Relaxed crystal structures

Zr2RhIrBi2 (P-4m2), relaxed in r2SCAN+rVV10:
{"group": "P-4m2", "cell": {"a": 4.527, "c": 6.407}, "sites": [["Rh", "1a", 0, 0, 0], ["Ir", "1c", 0.5, 0.5, 0.5], ["Zr", "2g", 0, 0.5, 0.2529], ["Bi", "2g", 0, 0.5, 0.755]]}

Zr2CoIrBi2 (P-4m2), relaxed in r2SCAN+rVV10:
{"group": "P-4m2", "cell": {"a": 4.445, "c": 6.335}, "sites": [["Co", "1a", 0, 0, 0], ["Ir", "1c", 0.5, 0.5, 0.5], ["Zr", "2g", 0, 0.5, 0.2478], ["Bi", "2g", 0, 0.5, 0.765]]}

Zr3Rh2IrBi3 (P3m1), relaxed in r2SCAN+rVV10:
{"group": "P3m1", "cell": {"a": 4.526, "c": 11.067}, "sites": [["Ir", "1a", 0, 0, 0], ["Zr", "1a", 0, 0, 0.2499], ["Bi", "1a", 0, 0, 0.7474], ["Rh", "1c", "2/3", "1/3", 0.3329], ["Zr", "1c", "2/3", "1/3", 0.5823], ["Bi", "1c", "2/3", "1/3", 0.0843], ["Rh", "1b", "1/3", "2/3", 0.6651], ["Zr", "1b", "1/3", "2/3", 0.9155], ["Bi", "1b", "1/3", "2/3", 0.4158]]}
